Relaxed structures: RuGe2

A uniaxial stress strained RuGe2 along [100]. Positive strain is tensile. The atoms and the rest of the lattice relaxed, so that the only stress is the imposed one.

RuGe2 (C2/m), relaxed in BLYP (VASP):
{"group": "C2/m", "cell": {"a": 9.251, "b": 3.227, "c": 7.882, "beta": 119.02}, "sites": [["Ge", "4i", 0.1005, 0.5, 0.8925], ["Ge", "4i", 0.149, 0, 0.5408], ["Ru", "4i", 0.1533, 0, 0.2006]]}

RuGe2 (C2/m), relaxed in r2SCAN+rVV10 (our DFT code):
{"group": "C2/m", "cell": {"a": 8.981, "b": 3.077, "c": 7.659, "beta": 119.06}, "sites": [["Ge", "4i", 0.1026, 0.5, 0.8929], ["Ge", "4i", 0.1458, 0, 0.5356], ["Ru", "4i", 0.1529, 0, 0.2]]}

RuGe2 (C2/m), relaxed in mBEEF (VASP):
{"group": "C2/m", "cell": {"a": 8.946, "b": 3.059, "c": 7.614, "beta": 119.02}, "sites": [["Ge", "4i", 0.1023, 0.5, 0.8929], ["Ge", "4i", 0.1455, 0, 0.5368], ["Ru", "4i", 0.1532, 0, 0.1998]]}

RuGe2 (C2/m), relaxed in HSE06 (our DFT code):
{"group": "C2/m", "cell": {"a": 8.99, "b": 3.053, "c": 7.655, "beta": 119.11}, "sites": [["Ge", "4i", 0.1009, 0.5, 0.8903], ["Ge", "4i", 0.1454, 0, 0.5354], ["Ru", "4i", 0.1533, 0, 0.2002]]}

RuGe2 (C2/m), relaxed in LDA (SIESTA):
{"group": "C2/m", "cell": {"a": 8.967, "b": 3.069, "c": 7.586, "beta": 118.86}, "sites": [["Ge", "4i", 0.1026, 0.5, 0.8897], ["Ge", "4i", 0.1463, 0, 0.5367], ["Ru", "4i", 0.1519, 0, 0.1987]]}

RuGe2 (C2/m), -1% uniaxial strain along [100], relaxed in r2SCAN (our DFT code):
{"group": "C2/m", "cell": {"a": 8.909, "b": 3.1, "c": 7.675, "beta": 118.72}, "sites": [["Ge", "4i", 0.1026, 0.5, 0.8928], ["Ge", "4i", 0.1471, 0, 0.5372], ["Ru", "4i", 0.1528, 0, 0.1999]]}

RuGe2 (C2/m), -1% uniaxial strain along [100], relaxed in PBEsol (our DFT code):
{"group": "C2/m", "cell": {"a": 8.899, "b": 3.076, "c": 7.614, "beta": 118.62}, "sites": [["Ge", "4i", 0.1023, 0.5, 0.8892], ["Ge", "4i", 0.1467, 0, 0.5374], ["Ru", "4i", 0.1519, 0, 0.1988]]}

RuGe2 (C2/m), -1% uniaxial strain along [100], relaxed in BLYP (VASP):
{"group": "C2/m", "cell": {"a": 9.158, "b": 3.24, "c": 7.874, "beta": 118.7}, "sites": [["Ge", "4i", 0.1005, 0.5, 0.8914], ["Ge", "4i", 0.1499, 0, 0.5421], ["Ru", "4i", 0.1532, 0, 0.2003]]}

RuGe2 (C2/m), -1% uniaxial strain along [100], relaxed in r2SCAN+rVV10 (our DFT code):
{"group": "C2/m", "cell": {"a": 8.891, "b": 3.085, "c": 7.653, "beta": 118.73}, "sites": [["Ge", "4i", 0.1027, 0.5, 0.8922], ["Ge", "4i", 0.1466, 0, 0.5367], ["Ru", "4i", 0.1527, 0, 0.1998]]}

RuGe2 (C2/m), -1% uniaxial strain along [100], relaxed in HSE06 (our DFT code):
{"group": "C2/m", "cell": {"a": 8.9, "b": 3.059, "c": 7.653, "beta": 118.79}, "sites": [["Ge", "4i", 0.1009, 0.5, 0.8893], ["Ge", "4i", 0.1461, 0, 0.5364], ["Ru", "4i", 0.1532, 0, 0.2]]}

RuGe2 (C2/m), -1% uniaxial strain along [100], relaxed in LDA (SIESTA):
{"group": "C2/m", "cell": {"a": 8.877, "b": 3.079, "c": 7.58, "beta": 118.53}, "sites": [["Ge", "4i", 0.1026, 0.5, 0.8892], ["Ge", "4i", 0.1471, 0, 0.5379], ["Ru", "4i", 0.1516, 0, 0.1985]]}

RuGe2 (C2/m), -0.5% uniaxial strain along [100], relaxed in r2SCAN (our DFT code):
{"group": "C2/m", "cell": {"a": 8.954, "b": 3.095, "c": 7.678, "beta": 118.89}, "sites": [["Ge", "4i", 0.1026, 0.5, 0.8932], ["Ge", "4i", 0.1466, 0, 0.5366], ["Ru", "4i", 0.1528, 0, 0.2]]}

RuGe2 (C2/m), -0.5% uniaxial strain along [100], relaxed in PBEsol (our DFT code):
{"group": "C2/m", "cell": {"a": 8.944, "b": 3.071, "c": 7.616, "beta": 118.78}, "sites": [["Ge", "4i", 0.1023, 0.5, 0.8895], ["Ge", "4i", 0.1463, 0, 0.5369], ["Ru", "4i", 0.152, 0, 0.1989]]}

RuGe2 (C2/m), -0.5% uniaxial strain along [100], relaxed in BLYP (VASP):
{"group": "C2/m", "cell": {"a": 9.204, "b": 3.233, "c": 7.878, "beta": 118.86}, "sites": [["Ge", "4i", 0.1005, 0.5, 0.8919], ["Ge", "4i", 0.1494, 0, 0.5414], ["Ru", "4i", 0.1532, 0, 0.2004]]}

RuGe2 (C2/m), -0.5% uniaxial strain along [100], relaxed in r2SCAN+rVV10 (our DFT code):
{"group": "C2/m", "cell": {"a": 8.936, "b": 3.081, "c": 7.656, "beta": 118.9}, "sites": [["Ge", "4i", 0.1026, 0.5, 0.8926], ["Ge", "4i", 0.1462, 0, 0.5361], ["Ru", "4i", 0.1528, 0, 0.1999]]}

RuGe2 (C2/m), -0.5% uniaxial strain along [100], relaxed in HSE06 (our DFT code):
{"group": "C2/m", "cell": {"a": 8.945, "b": 3.056, "c": 7.654, "beta": 118.95}, "sites": [["Ge", "4i", 0.1009, 0.5, 0.8898], ["Ge", "4i", 0.1457, 0, 0.5359], ["Ru", "4i", 0.1533, 0, 0.2001]]}

RuGe2 (C2/m), -0.5% uniaxial strain along [100], relaxed in LDA (SIESTA):
{"group": "C2/m", "cell": {"a": 8.922, "b": 3.074, "c": 7.583, "beta": 118.7}, "sites": [["Ge", "4i", 0.1026, 0.5, 0.8894], ["Ge", "4i", 0.1467, 0, 0.5373], ["Ru", "4i", 0.1517, 0, 0.1986]]}

RuGe2 (C2/m), +0.5% uniaxial strain along [100], relaxed in r2SCAN (our DFT code):
{"group": "C2/m", "cell": {"a": 9.044, "b": 3.087, "c": 7.684, "beta": 119.22}, "sites": [["Ge", "4i", 0.1026, 0.5, 0.894], ["Ge", "4i", 0.1458, 0, 0.5356], ["Ru", "4i", 0.153, 0, 0.2002]]}

RuGe2 (C2/m), +0.5% uniaxial strain along [100], relaxed in PBEsol (our DFT code):
{"group": "C2/m", "cell": {"a": 9.034, "b": 3.063, "c": 7.621, "beta": 119.11}, "sites": [["Ge", "4i", 0.1022, 0.5, 0.8901], ["Ge", "4i", 0.1455, 0, 0.5358], ["Ru", "4i", 0.1522, 0, 0.1991]]}

RuGe2 (C2/m), +0.5% uniaxial strain along [100], relaxed in BLYP (VASP):
{"group": "C2/m", "cell": {"a": 9.297, "b": 3.222, "c": 7.886, "beta": 119.17}, "sites": [["Ge", "4i", 0.1005, 0.5, 0.8931], ["Ge", "4i", 0.1486, 0, 0.5403], ["Ru", "4i", 0.1533, 0, 0.2007]]}

RuGe2 (C2/m), +0.5% uniaxial strain along [100], relaxed in r2SCAN+rVV10 (our DFT code):
{"group": "C2/m", "cell": {"a": 9.026, "b": 3.073, "c": 7.662, "beta": 119.23}, "sites": [["Ge", "4i", 0.1026, 0.5, 0.8933], ["Ge", "4i", 0.1454, 0, 0.5351], ["Ru", "4i", 0.1529, 0, 0.2001]]}

RuGe2 (C2/m), +0.5% uniaxial strain along [100], relaxed in HSE06 (our DFT code):
{"group": "C2/m", "cell": {"a": 9.035, "b": 3.05, "c": 7.656, "beta": 119.27}, "sites": [["Ge", "4i", 0.1009, 0.5, 0.8908], ["Ge", "4i", 0.145, 0, 0.5349], ["Ru", "4i", 0.1534, 0, 0.2003]]}

RuGe2 (C2/m), +0.5% uniaxial strain along [100], relaxed in LDA (SIESTA):
{"group": "C2/m", "cell": {"a": 9.011, "b": 3.065, "c": 7.589, "beta": 119.02}, "sites": [["Ge", "4i", 0.1025, 0.5, 0.8899], ["Ge", "4i", 0.1459, 0, 0.5362], ["Ru", "4i", 0.152, 0, 0.1988]]}

RuGe2 (C2/m), +1% uniaxial strain along [100], relaxed in r2SCAN (our DFT code):
{"group": "C2/m", "cell": {"a": 9.089, "b": 3.083, "c": 7.687, "beta": 119.38}, "sites": [["Ge", "4i", 0.1026, 0.5, 0.8945], ["Ge", "4i", 0.1454, 0, 0.5351], ["Ru", "4i", 0.153, 0, 0.2004]]}

RuGe2 (C2/m), +1% uniaxial strain along [100], relaxed in PBEsol (our DFT code):
{"group": "C2/m", "cell": {"a": 9.079, "b": 3.059, "c": 7.624, "beta": 119.27}, "sites": [["Ge", "4i", 0.1022, 0.5, 0.8905], ["Ge", "4i", 0.1451, 0, 0.5353], ["Ru", "4i", 0.1523, 0, 0.1992]]}

RuGe2 (C2/m), +1% uniaxial strain along [100], relaxed in BLYP (VASP):
{"group": "C2/m", "cell": {"a": 9.343, "b": 3.217, "c": 7.89, "beta": 119.33}, "sites": [["Ge", "4i", 0.1006, 0.5, 0.8937], ["Ge", "4i", 0.1482, 0, 0.5397], ["Ru", "4i", 0.1534, 0, 0.2009]]}

RuGe2 (C2/m), +1% uniaxial strain along [100], relaxed in r2SCAN+rVV10 (our DFT code):
{"group": "C2/m", "cell": {"a": 9.07, "b": 3.069, "c": 7.665, "beta": 119.39}, "sites": [["Ge", "4i", 0.1026, 0.5, 0.8938], ["Ge", "4i", 0.145, 0, 0.5346], ["Ru", "4i", 0.153, 0, 0.2002]]}

RuGe2 (C2/m), +1% uniaxial strain along [100], relaxed in mBEEF (VASP):
{"group": "C2/m", "cell": {"a": 9.033, "b": 3.053, "c": 7.626, "beta": 119.34}, "sites": [["Ge", "4i", 0.1024, 0.5, 0.8931], ["Ge", "4i", 0.1454, 0, 0.5363], ["Ru", "4i", 0.1531, 0, 0.1999]]}

RuGe2 (C2/m), +1% uniaxial strain along [100], relaxed in HSE06 (our DFT code):
{"group": "C2/m", "cell": {"a": 9.08, "b": 3.047, "c": 7.657, "beta": 119.43}, "sites": [["Ge", "4i", 0.101, 0.5, 0.8913], ["Ge", "4i", 0.1447, 0, 0.5345], ["Ru", "4i", 0.1534, 0, 0.2003]]}

RuGe2 (C2/m), +1% uniaxial strain along [100], relaxed in LDA (SIESTA):
{"group": "C2/m", "cell": {"a": 9.056, "b": 3.06, "c": 7.592, "beta": 119.19}, "sites": [["Ge", "4i", 0.1025, 0.5, 0.8903], ["Ge", "4i", 0.1455, 0, 0.5356], ["Ru", "4i", 0.1521, 0, 0.1989]]}

RuGe2 (C2/m), +1% uniaxial strain along [100], other dimensions held, relaxed in r2SCAN (our DFT code):
{"group": "C2/m", "cell": {"a": 9.089, "b": 3.091, "c": 7.699, "beta": 119.29}, "sites": [["Ge", "4i", 0.1025, 0.5, 0.8947], ["Ge", "4i", 0.1458, 0, 0.5356], ["Ru", "4i", 0.153, 0, 0.2004]]}

RuGe2 (C2/m), +1% uniaxial strain along [100], other dimensions held, relaxed in PBEsol (our DFT code):
{"group": "C2/m", "cell": {"a": 9.079, "b": 3.067, "c": 7.636, "beta": 119.18}, "sites": [["Ge", "4i", 0.1022, 0.5, 0.8907], ["Ge", "4i", 0.1454, 0, 0.5358], ["Ru", "4i", 0.1522, 0, 0.1992]]}

RuGe2 (C2/m), +1% uniaxial strain along [100], other dimensions held, relaxed in BLYP (VASP):
{"group": "C2/m", "cell": {"a": 9.343, "b": 3.227, "c": 7.901, "beta": 119.26}, "sites": [["Ge", "4i", 0.1005, 0.5, 0.8938], ["Ge", "4i", 0.1486, 0, 0.5403], ["Ru", "4i", 0.1533, 0, 0.2008]]}

RuGe2 (C2/m), +1% uniaxial strain along [100], other dimensions held, relaxed in r2SCAN+rVV10 (our DFT code):
{"group": "C2/m", "cell": {"a": 9.07, "b": 3.077, "c": 7.677, "beta": 119.3}, "sites": [["Ge", "4i", 0.1025, 0.5, 0.894], ["Ge", "4i", 0.1453, 0, 0.5351], ["Ru", "4i", 0.1529, 0, 0.2002]]}

RuGe2 (C2/m), +1% uniaxial strain along [100], other dimensions held, relaxed in HSE06 (our DFT code):
{"group": "C2/m", "cell": {"a": 9.08, "b": 3.053, "c": 7.675, "beta": 119.37}, "sites": [["Ge", "4i", 0.1009, 0.5, 0.8914], ["Ge", "4i", 0.145, 0, 0.5349], ["Ru", "4i", 0.1534, 0, 0.2003]]}

RuGe2 (C2/m), +1% uniaxial strain along [100], other dimensions held, relaxed in LDA (SIESTA):
{"group": "C2/m", "cell": {"a": 9.056, "b": 3.069, "c": 7.604, "beta": 119.1}, "sites": [["Ge", "4i", 0.1025, 0.5, 0.8905], ["Ge", "4i", 0.1458, 0, 0.5361], ["Ru", "4i", 0.152, 0, 0.1989]]}
